Relaxed structures: In0.4375Ga0.5625As/In0.25Ga0.75As0.5Sb0.5 on In0.5Al0.5As(001)

Each layer is strained to the substrate's lattice, and an alloy is one quasirandom cell.

Bulk In0.25Ga0.75As0.5Sb0.5, strained in its (001) plane (8 As, 12 Ga, 4 In and 8 Sb atoms), relaxed in r2SCAN+rVV10:
32
Lattice="8.3099 0 0 0 8.3099 0 0 0 12.1632" pbc="T T T"
Ga 4.147 4.198 0.58
Ga 0.033 4.343 0.663
Ga 4.21 8.252 0.689
In 8.225 8.156 0.792
Sb 6.215 4.286 2.161
As 6.087 8.157 2.243
Sb 2.117 4.219 2.258
Sb 2.182 8.288 2.361
In 6.22 1.985 3.695
Ga 6.104 6.306 3.816
Ga 2.089 2.121 3.85
Ga 2.204 6.226 3.938
Sb 8.274 6.258 5.317
As 4.195 6.257 5.356
Sb 0.031 2.047 5.463
Sb 4.124 2.07 5.473
Ga 4.25 4.309 6.823
Ga 8.198 4.208 6.924
Ga 4.152 8.164 6.918
Ga 0.012 8.242 7.016
Sb 2.112 4.26 8.326
As 6.18 4.286 8.325
As 2.113 8.153 8.349
As 6.205 8.185 8.336
In 6.123 2.086 9.758
In 2.206 1.965 9.859
Ga 6.207 6.231 9.853
Ga 2.1 6.296 9.941
As 8.297 6.2 11.232
As 4.165 6.261 11.329
Sb 8.289 2.145 11.446
As 4.201 2.037 11.523

A superlattice of the two layers (34 As, 32 Ga, 16 In and 14 Sb atoms), relaxed in r2SCAN:
96
Lattice="8.3099 0 0 0 8.3099 0 0 0 35.6654" pbc="T T T"
In 8.272 4.212 0.828
Ga 4.178 4.274 0.775
Ga 4.156 8.222 0.808
In 8.303 8.267 0.862
As 2.188 4.285 2.208
As 6.104 4.181 2.295
As 2.183 8.198 2.276
As 6.123 8.307 2.318
In 2.137 2.111 3.677
Ga 6.154 2.103 3.667
Ga 2.13 6.214 3.699
Ga 6.179 6.228 3.681
As 8.193 2.18 5.044
As 8.303 6.152 4.972
As 4.162 6.234 5.111
As 4.26 2.081 5.21
Ga 4.185 4.19 6.503
Ga 8.262 4.194 6.467
Ga 4.193 8.279 6.508
In 8.271 8.293 6.486
As 2.075 4.155 7.785
As 2.181 0.007 7.875
As 6.217 4.258 7.907
As 6.127 8.211 7.995
In 2.144 2.105 9.412
In 6.181 2.102 9.417
In 2.132 6.211 9.402
Ga 6.177 6.211 9.406
As 8.204 6.223 10.759
As 0.008 2.078 10.883
As 4.263 6.209 10.964
As 4.164 2.084 11.08
Ga 4.192 4.178 12.392
In 8.272 4.191 12.384
Ga 4.203 8.27 12.384
In 8.267 8.263 12.367
As 2.182 4.248 13.781
As 2.173 8.196 13.765
As 6.125 4.148 13.896
As 6.143 8.304 13.911
In 2.114 2.061 15.231
Ga 2.141 6.226 15.21
Ga 6.179 2.085 15.27
Ga 6.174 6.213 15.254
As 0.018 6.156 16.502
As 8.211 2.144 16.649
As 4.138 6.231 16.676
As 4.242 2.045 16.767
Ga 0.005 4.206 17.995
Ga 4.153 4.161 18.041
In 8.25 8.247 18.084
Ga 4.205 8.267 18.109
Sb 2.078 4.162 19.626
Sb 6.239 4.253 19.563
As 6.13 8.162 19.586
Sb 2.16 0.009 19.731
In 6.228 1.955 21.08
Ga 6.135 6.311 21.162
Ga 2.083 2.115 21.259
Ga 2.181 6.216 21.257
As 4.19 6.256 22.671
Sb 8.283 6.261 22.676
Sb 0.026 2.04 22.848
Sb 4.131 2.064 22.846
Ga 4.25 4.32 24.165
Ga 8.196 4.213 24.276
Ga 4.153 8.15 24.263
Ga 0.018 8.235 24.377
Sb 2.11 4.263 25.67
As 6.182 4.292 25.667
As 2.115 8.15 25.695
As 6.209 8.179 25.678
In 6.141 2.086 27.093
In 2.197 1.963 27.198
Ga 6.215 6.233 27.193
Ga 2.095 6.298 27.28
As 8.297 6.213 28.582
As 4.17 6.266 28.636
As 4.205 2.037 28.831
Sb 8.291 2.149 28.809
Ga 4.148 4.204 30.027
Ga 0.037 4.359 30.179
Ga 4.22 8.251 30.151
In 8.216 8.156 30.325
Sb 6.183 4.3 31.629
Sb 2.156 4.245 31.728
As 6.054 8.156 31.752
Sb 2.22 8.275 31.831
In 6.176 2.012 33.168
Ga 2.151 2.128 33.273
Ga 6.035 6.288 33.317
Ga 2.266 6.235 33.44
Sb 8.269 6.257 34.672
Sb 0.07 2.07 34.789
Sb 4.108 2.092 34.992
As 4.195 6.251 34.966
